Relaxed structures: Al0.0625Ga0.9375N/In0.125Al0.875N on AlN(0001)

Each layer is strained to the substrate's lattice, and an alloy is one quasirandom cell.

A superlattice of the two layers (Al22Ga22In4N48), relaxed in r2SCAN:
96
Lattice="6.204 0 0 -3.102 5.3728 0 0 0 31.051" pbc="T T T"
N 1.53 0.891 0.629
N 4.674 0.891 0.629
N 3.102 3.578 0.56
N 0 3.536 0.875
Al 0 1.744 1.32
Ga 3.102 1.788 1.293
Ga -1.581 4.475 1.357
Ga 1.581 4.475 1.357
N 0 1.755 3.21
N 3.102 1.783 3.247
N -1.567 4.467 3.288
N 1.567 4.467 3.288
Ga 1.549 0.889 3.933
Ga 4.655 0.889 3.933
Ga 0 3.552 3.901
Ga 3.102 3.562 3.961
N 1.552 0.89 5.873
N 4.652 0.89 5.873
N 0 3.568 5.853
N 3.102 3.569 5.895
Ga 0 1.784 6.543
Ga -1.544 4.469 6.541
Ga 1.544 4.469 6.541
Ga 3.102 1.778 6.558
N 0 1.788 8.481
N 3.102 1.782 8.498
N -1.545 4.476 8.486
N 1.545 4.477 8.486
Ga 3.102 3.582 9.143
Ga 1.546 0.893 9.167
Ga 4.658 0.893 9.167
Ga 0 3.575 9.166
N 1.513 0.917 11.115
N 4.691 0.917 11.115
N 0 3.542 11.115
N 3.102 3.586 11.075
Ga 3.102 1.797 11.745
Al 0 1.794 11.766
Ga -1.554 4.477 11.755
Ga 1.554 4.477 11.755
N 0 1.801 13.665
N 3.102 1.809 13.675
N -1.559 4.477 13.692
N 1.559 4.477 13.692
Ga 1.563 0.901 14.342
Ga 4.641 0.901 14.342
Ga 0 3.599 14.361
Ga 3.102 3.582 14.387
N 1.677 0.844 16.267
N 4.527 0.844 16.267
N 0 3.73 16.303
N 3.102 3.581 16.355
Al -1.559 4.503 16.935
Al 1.559 4.503 16.935
In 0 1.786 17.011
Al 3.102 1.789 16.968
N -1.67 4.571 18.816
N 1.67 4.571 18.816
N 3.102 1.796 18.91
N 0 1.674 19.094
Al 3.102 3.607 19.509
Al 1.565 0.889 19.59
Al 4.639 0.889 19.59
In 0 3.65 19.634
N 3.102 3.588 21.432
N 1.562 0.878 21.491
N 4.642 0.878 21.491
N 0 3.581 21.726
Al 0 1.758 22.142
Al 3.102 1.798 22.088
Al -1.578 4.479 22.153
Al 1.578 4.479 22.153
N 0 1.778 24.038
N 3.102 1.808 23.968
N -1.577 4.479 24.02
N 1.577 4.479 24.02
Al 1.573 0.894 24.605
Al 4.631 0.894 24.605
Al 0 3.601 24.59
Al 3.102 3.575 24.647
N 1.681 0.843 26.459
N 4.523 0.843 26.459
N 3.102 3.574 26.542
N 0 3.727 26.472
Al -1.554 4.499 27.128
Al 1.554 4.499 27.128
In 0 1.787 27.196
Al 3.102 1.784 27.172
N -1.665 4.563 29.012
N 1.665 4.563 29.012
N 3.102 1.789 29.11
N 0 1.669 29.274
Al 3.102 3.601 29.693
Al 1.562 0.885 29.78
Al 4.642 0.885 29.78
In 0 3.64 29.843

A superlattice of the two layers (Al22Ga23In3N48), relaxed in r2SCAN:
96
Lattice="6.204 0 0 -3.102 5.3728 0 0 0 31.051" pbc="T T T"
N 0 1.762 0.624
N 3.102 1.786 0.603
N -1.568 4.471 0.645
N 1.568 4.471 0.645
Ga 1.555 0.889 1.319
Ga 4.649 0.889 1.319
Ga 0 3.567 1.289
Ga 3.102 3.565 1.337
N 0 3.572 3.246
N 1.554 0.888 3.262
N 4.65 0.888 3.262
N 3.102 3.569 3.276
Ga 0 1.784 3.931
Ga 3.102 1.779 3.948
Ga -1.545 4.468 3.934
Ga 1.545 4.468 3.934
N 0 1.784 5.875
N 3.102 1.78 5.892
N -1.547 4.471 5.883
N 1.547 4.471 5.883
Ga 3.102 3.577 6.549
Ga 1.547 0.888 6.564
Ga 4.657 0.888 6.564
Ga 0 3.571 6.563
N 1.515 0.909 8.514
N 4.689 0.909 8.514
N 0 3.537 8.513
N 3.102 3.579 8.49
Al 0 1.787 9.157
Ga 3.102 1.785 9.156
Ga -1.549 4.472 9.166
Ga 1.548 4.472 9.166
N 0 1.79 11.05
N 3.102 1.787 11.094
N -1.549 4.472 11.111
N 1.549 4.472 11.111
Ga 1.548 0.899 11.76
Ga 4.656 0.899 11.76
Ga 0 3.569 11.782
Ga 3.102 3.573 11.772
N 1.558 0.902 13.703
N 4.646 0.902 13.703
N 0 3.578 13.744
N 3.102 3.57 13.712
Ga 0 1.771 14.388
Ga 3.102 1.789 14.416
Ga -1.566 4.488 14.381
Ga 1.566 4.488 14.381
N 0 1.652 16.319
N -1.671 4.552 16.314
N 1.671 4.552 16.314
N 3.102 1.792 16.402
Al 1.542 0.893 16.995
Al 4.662 0.893 16.995
In 0 3.584 17.043
Al 3.102 3.596 16.986
N 1.543 0.899 18.908
N 4.661 0.899 18.908
N 3.102 3.594 18.893
N 0 3.586 19.146
Al 3.102 1.801 19.513
Al 0 1.774 19.598
Al -1.576 4.493 19.58
Al 1.576 4.493 19.58
N 3.102 1.809 21.403
N 0 1.787 21.489
N -1.573 4.491 21.454
N 1.573 4.491 21.454
Al 0 3.612 22.036
Al 1.574 0.901 22.052
Al 4.63 0.901 22.052
Al 3.102 3.582 22.076
N 1.681 0.849 23.91
N 4.523 0.849 23.91
N 0 3.733 23.923
N 3.102 3.579 23.98
Al 3.102 1.793 24.625
Al -1.557 4.504 24.577
Al 1.558 4.504 24.577
In 0 1.793 24.652
N -1.671 4.566 26.465
N 1.671 4.566 26.465
N 3.102 1.796 26.568
N 0 1.67 26.74
Al 1.565 0.885 27.242
Al 4.639 0.885 27.242
Al 3.102 3.605 27.171
In 0 3.648 27.287
N 1.564 0.871 29.149
N 4.64 0.871 29.149
N 3.102 3.582 29.108
N 0 3.576 29.379
Al 0 1.751 29.789
Al 3.102 1.786 29.76
Al -1.573 4.475 29.823
Al 1.573 4.475 29.823
